Relaxed surfaces of Hf6Co16Ge7 (Fm-3m)

Miller indices refer to the conventional cell with roughly a = 11.5 Å. A slab's termination, or an adsorbate's site, needn't be the most stable one. Unless it was free, the lattice is the bulk crystal's, which may come from another functional.

A (110) slab (48 Co, 21 Ge and 18 Hf atoms), relaxed in r2SCAN with the first 29 atoms held:
87
Lattice="8.1296 0 0 0 11.497 0 0 0 25.9471" pbc="T T F"
Co 4.065 1.992 11.565
Co 4.065 9.505 11.565
Hf 1.681 5.749 11.998
Hf 6.449 5.749 11.998
Co 0 1.382 12.272
Ge 2.032 2.874 12.35
Ge 6.097 2.874 12.35
Ge 2.032 8.623 12.35
Ge 6.097 8.623 12.35
Co 0 10.115 12.272
Co 4.065 4.367 12.428
Co 4.065 7.13 12.428
Hf 2.384 0 12.701
Hf 5.746 0 12.701
Co 0 3.756 13.135
Co 0 7.741 13.135
Ge 0 0 14.382
Co 1.247 1.992 14.382
Co 6.882 1.992 14.382
Hf 4.065 2.377 14.382
Co 2.111 4.367 14.382
Co 6.019 4.367 14.382
Ge 0 5.749 14.382
Ge 4.065 5.749 14.382
Co 2.111 7.13 14.382
Co 6.019 7.13 14.382
Hf 4.065 9.12 14.382
Co 1.247 9.505 14.382
Co 6.882 9.505 14.382
Co 0 4.021 7.733
Co 0 7.476 7.733
Ge 2.027 2.863 8.112
Ge 6.103 2.863 8.112
Ge 2.027 8.634 8.112
Ge 6.103 8.634 8.112
Hf 2.194 0 8.189
Hf 5.935 0 8.189
Co 4.065 4.402 8.267
Co 4.065 7.095 8.267
Co 0 1.515 8.361
Co 0 9.982 8.361
Hf 1.662 5.749 8.756
Hf 6.468 5.749 8.756
Co 4.065 1.977 9.011
Co 4.065 9.52 9.011
Ge 0 0 10.261
Ge 4.065 0 10.342
Co 1.955 1.4 10.312
Co 6.174 1.4 10.312
Hf 0 3.373 10.3
Co 2.822 3.73 10.29
Co 5.308 3.73 10.29
Co 2.822 7.767 10.29
Co 5.308 7.767 10.29
Hf 0 8.124 10.3
Co 1.955 10.098 10.312
Co 6.174 10.098 10.312
Ge 4.065 5.749 10.371
Co 0 3.759 15.706
Co 0 7.738 15.707
Hf 2.395 0 16.037
Hf 5.735 0 16.037
Co 4.065 4.378 16.346
Co 4.065 7.119 16.346
Ge 2.088 2.878 16.373
Ge 6.042 2.878 16.373
Ge 2.088 8.619 16.373
Ge 6.042 8.619 16.373
Co 0 1.346 16.493
Co 0 10.151 16.493
Hf 1.738 5.749 16.756
Hf 6.392 5.749 16.756
Co 4.065 1.988 17.32
Co 4.065 9.508 17.32
Hf 0 3.174 18.3
Hf 0 8.322 18.3
Co 2.006 1.358 18.358
Co 6.124 1.358 18.358
Co 2.006 10.139 18.358
Co 6.124 10.139 18.358
Co 2.751 3.756 18.452
Co 5.378 3.756 18.452
Ge 4.065 5.748 18.492
Co 2.751 7.74 18.452
Co 5.379 7.74 18.452
Ge 0 0 18.573
Ge 4.065 0 18.554

A (110) slab (48 Co, 21 Ge and 18 Hf atoms, net moment 0.4 μB), relaxed in r2SCAN with the first 33 atoms held:
87
Lattice="8.1296 0 0 0 11.497 0 0 0 27.1944" pbc="T T F"
Co 4.065 1.992 11.565
Co 4.065 9.505 11.565
Hf 1.681 5.749 11.998
Hf 6.449 5.749 11.998
Co 0 1.382 12.272
Ge 2.032 2.874 12.35
Ge 6.097 2.874 12.35
Ge 2.032 8.623 12.35
Ge 6.097 8.623 12.35
Co 0 10.115 12.272
Co 4.065 4.367 12.428
Co 4.065 7.13 12.428
Hf 2.384 0 12.701
Hf 5.746 0 12.701
Co 0 3.756 13.135
Co 0 7.741 13.135
Ge 0 0 14.382
Co 1.247 1.992 14.382
Co 6.882 1.992 14.382
Hf 4.065 2.377 14.382
Co 2.111 4.367 14.382
Co 6.019 4.367 14.382
Ge 0 5.749 14.382
Ge 4.065 5.749 14.382
Co 2.111 7.13 14.382
Co 6.019 7.13 14.382
Hf 4.065 9.12 14.382
Co 1.247 9.505 14.382
Co 6.882 9.505 14.382
Co 0 3.756 15.63
Co 0 7.741 15.63
Hf 2.384 0 16.063
Hf 5.746 0 16.063
Co 0 3.957 7.726
Ge 2.04 2.841 8.118
Ge 6.09 2.841 8.118
Co 4.065 4.469 8.244
Co 4.065 7.164 8.214
Ge 1.975 8.62 8.163
Ge 6.155 8.62 8.163
Hf 2.218 11.483 8.189
Hf 5.912 11.483 8.189
Co 0 1.486 8.356
Co 0 9.957 8.37
Hf 1.736 5.698 8.732
Hf 6.394 5.698 8.732
Co 4.065 1.965 9.01
Co 4.065 9.539 9.018
Co 1.955 1.394 10.318
Co 6.175 1.394 10.318
Hf 0 3.383 10.287
Co 2.809 3.742 10.277
Co 5.32 3.742 10.277
Co 2.809 7.755 10.266
Co 5.32 7.755 10.266
Co 1.957 10.105 10.319
Co 6.173 10.105 10.319
Ge 0 11.493 10.262
Ge 4.065 0.008 10.353
Ge 4.065 5.738 10.406
Hf 0 8.159 10.37
Co 4.065 4.374 16.347
Co 4.065 7.114 16.339
Ge 2.068 2.887 16.384
Ge 6.062 2.887 16.384
Ge 2.083 8.618 16.367
Ge 6.046 8.618 16.367
Co 0 1.359 16.496
Co 0 10.135 16.489
Hf 1.746 5.756 16.734
Hf 6.383 5.756 16.734
Co 4.065 2.003 17.264
Co 4.065 9.487 17.316
Hf 0 3.149 18.326
Hf 0 8.306 18.291
Co 2.024 1.344 18.407
Co 6.106 1.344 18.407
Co 2.746 7.719 18.438
Co 5.384 7.719 18.438
Co 1.977 10.114 18.362
Co 6.153 10.114 18.362
Co 2.745 3.745 18.501
Co 5.384 3.745 18.501
Ge 4.065 5.728 18.469
Ge 0 0.023 18.566
Ge 4.065 11.411 18.578
Co 4.065 2.156 19.604

A (111) slab (32 Co, 14 Ge and 12 Hf atoms, net moment 0.5 μB), relaxed in r2SCAN with the first 26 atoms held:
58
Lattice="8.1296 0 0 -4.0648 7.0405 0 0 0 28.0509" pbc="T T F"
Co 0 4.694 11.613
Ge 0 2.347 11.744
Ge 4.065 2.347 11.744
Ge -2.032 5.867 11.744
Ge 2.032 5.867 11.744
Co 0 0 11.876
Co 2.111 1.219 12.542
Co 6.019 1.219 12.542
Co 4.065 4.603 12.542
Hf -1.681 3.723 13.691
Hf 1.681 3.723 13.691
Hf 0 6.635 13.691
Co 0 1.44 13.913
Co -2.817 6.32 13.913
Co 2.817 6.32 13.913
Co 4.065 2.347 14.138
Ge 2.032 1.173 15.063
Ge 6.097 1.173 15.063
Ge 4.065 4.694 15.063
Co 0 0 15.989
Co 4.065 0.907 16.214
Co 2.817 3.067 16.214
Co 5.312 3.067 16.214
Hf 0 2.753 16.436
Hf -1.681 5.664 16.436
Hf 1.681 5.664 16.436
Co 0 4.694 7.708
Ge 4.065 0.088 8.455
Ge 2.108 3.476 8.455
Ge 6.021 3.476 8.455
Co 4.065 2.347 9.221
Co 0 3.193 9.55
Co -1.3 5.444 9.55
Co 1.3 5.444 9.55
Hf 1.761 1.017 9.919
Hf 6.368 1.017 9.919
Hf 4.065 5.007 9.919
Co 4.065 0.101 10.941
Co 2.12 3.47 10.941
Co 6.01 3.47 10.941
Co 1.918 1.107 17.595
Co 6.212 1.107 17.595
Co 4.065 4.826 17.595
Ge -2.022 3.527 18.34
Ge 2.022 3.527 18.34
Ge 0 7.028 18.34
Co 4.065 2.347 18.401
Co 0 4.694 18.586
Ge 0 0 18.714
Co 0 2.32 19.258
Co -2.056 5.881 19.258
Co 2.056 5.881 19.258
Hf 2.262 1.306 20.135
Hf 5.868 1.306 20.135
Hf 4.065 4.429 20.135
Co -1.188 4.008 20.57
Co 1.188 4.008 20.57
Co 0 6.065 20.57

A (100) slab (32 Co, 14 Ge and 12 Hf atoms), relaxed in r2SCAN with the first 24 atoms held:
58
Lattice="8.1296 0 0 0 8.1296 0 0 0 25.1152" pbc="T T F"
Ge 2.032 2.032 10.374
Ge 6.097 2.032 10.374
Ge 2.032 6.097 10.374
Ge 6.097 6.097 10.374
Hf 0 0 10.871
Co 2.817 0 11.256
Co 5.312 0 11.256
Co 0 2.817 11.256
Co 0 5.312 11.256
Co 4.065 2.111 11.867
Co 2.111 4.065 11.867
Co 6.019 4.065 11.867
Co 4.065 6.019 11.867
Ge 4.065 0 13.249
Hf 1.681 1.681 13.249
Hf 6.449 1.681 13.249
Ge 0 4.065 13.249
Ge 4.065 4.065 13.249
Hf 1.681 6.449 13.249
Hf 6.449 6.449 13.249
Co 4.065 2.111 14.63
Co 2.111 4.065 14.63
Co 6.019 4.065 14.63
Co 4.065 6.019 14.63
Ge 4.065 0 7.296
Ge 0 4.065 7.296
Ge 0 0 7.521
Hf 2.35 2.351 7.658
Hf 5.779 2.351 7.658
Hf 2.35 5.779 7.658
Hf 5.779 5.779 7.658
Co 1.966 0 8.831
Co 6.164 0 8.831
Co 0 1.965 8.831
Co 0 6.164 8.831
Co 4.065 1.243 9.426
Co 1.243 4.065 9.427
Co 6.887 4.065 9.427
Co 4.065 6.887 9.426
Hf 4.065 4.065 9.853
Co 2.822 0 15.239
Co 5.308 0 15.239
Co 0 2.822 15.239
Co 0 5.308 15.239
Hf 0 0 15.56
Ge 2.067 2.067 16.112
Ge 6.063 2.067 16.112
Ge 2.067 6.063 16.112
Ge 6.063 6.063 16.112
Hf 4.065 4.065 16.404
Co 4.065 1.174 17.075
Co 1.175 4.065 17.074
Co 6.955 4.065 17.074
Co 4.065 6.955 17.075
Co 1.854 0 17.572
Co 6.275 0 17.572
Co 0 1.856 17.571
Co 0 6.274 17.571

A (311) slab (48 Co, 21 Ge and 18 Hf atoms, net moment 0.7 μB), relaxed in r2SCAN with the first 29 atoms held:
87
Lattice="8.1296 0 0 -4.0648 13.4814 0 0 0 24.8001" pbc="T T F"
Hf 2.384 2.156 10.966
Hf 5.746 2.156 10.966
Co 4.065 7.075 11.083
Co 0 11.504 11.22
Co -2.111 12.892 11.2
Co 2.111 12.892 11.2
Co 0 6.175 11.333
Ge 0 3.677 11.683
Ge -2.032 10.417 11.683
Ge 2.032 10.417 11.683
Co 0 1.178 12.033
Co 4.065 9.331 12.146
Co -1.954 7.943 12.167
Co 1.954 7.943 12.167
Co 4.065 0.279 12.284
Hf 2.384 5.197 12.4
Hf 5.746 5.197 12.4
Co 0 9.71 13
Hf 4.065 12.044 12.999
Co -1.247 11.88 13.348
Co 1.247 11.88 13.348
Ge 2.032 0.613 13.416
Ge 6.097 0.613 13.416
Ge 0 7.354 13.416
Ge 4.065 7.354 13.416
Co 1.247 2.827 13.485
Co 6.882 2.827 13.485
Hf 4.065 2.663 13.834
Co 0 4.997 13.833
Hf -1.758 8.187 7.729
Hf 1.757 8.194 7.73
Co -0.006 13.034 7.66
Co -0.013 4.348 7.79
Co 2.141 5.527 7.841
Co 5.978 5.516 7.844
Co 4.078 12.356 7.91
Ge 4.072 9.922 8.005
Ge 2.018 3.033 8.138
Ge 6.095 2.995 8.159
Co 4.063 7.248 8.53
Co 1.974 0.604 8.603
Co 6.088 0.575 8.64
Co 4.036 2.001 8.689
Co -0.003 6.56 8.666
Hf -1.681 11.353 9.014
Hf 1.714 11.355 9.013
Co 0.005 2.371 9.452
Hf 4.062 4.654 9.542
Co -1.236 4.525 9.857
Co 1.225 4.531 9.856
Co 2.837 8.97 9.947
Co 5.298 8.968 9.947
Ge 4.08 0.015 9.969
Ge 8.104 0.049 9.956
Ge -2.02 6.729 10.04
Ge 2.019 6.73 10.04
Hf 0.001 8.795 10.361
Co 4.072 11.128 10.388
Hf -2.369 9.511 14.433
Hf 2.368 9.51 14.434
Co 0 0.945 14.522
Co -1.967 6.787 14.666
Co 1.966 6.788 14.666
Co 4.065 0.064 14.783
Co 4.064 5.416 14.762
Ge 0 10.994 15.134
Ge 2.019 4.254 15.206
Ge 6.109 4.254 15.206
Co -0.001 3.142 15.639
Co -0.001 8.584 15.584
Co 2.072 1.766 15.682
Co 6.056 1.767 15.68
Co 4.064 7.748 15.806
Hf -2.342 12.544 15.811
Hf 2.342 12.544 15.81
Hf 0 6.025 16.241
Co 4.064 3.568 16.355
Co 2.864 5.832 16.825
Co 5.266 5.832 16.825
Ge -0.001 1.057 16.873
Ge 4.065 1.214 16.893
Ge -1.924 8.002 16.939
Ge 1.923 8.002 16.94
Co -1.436 10.327 16.902
Co 1.437 10.327 16.902
Hf 4.064 9.967 17.034
Co 0 12.326 17.16
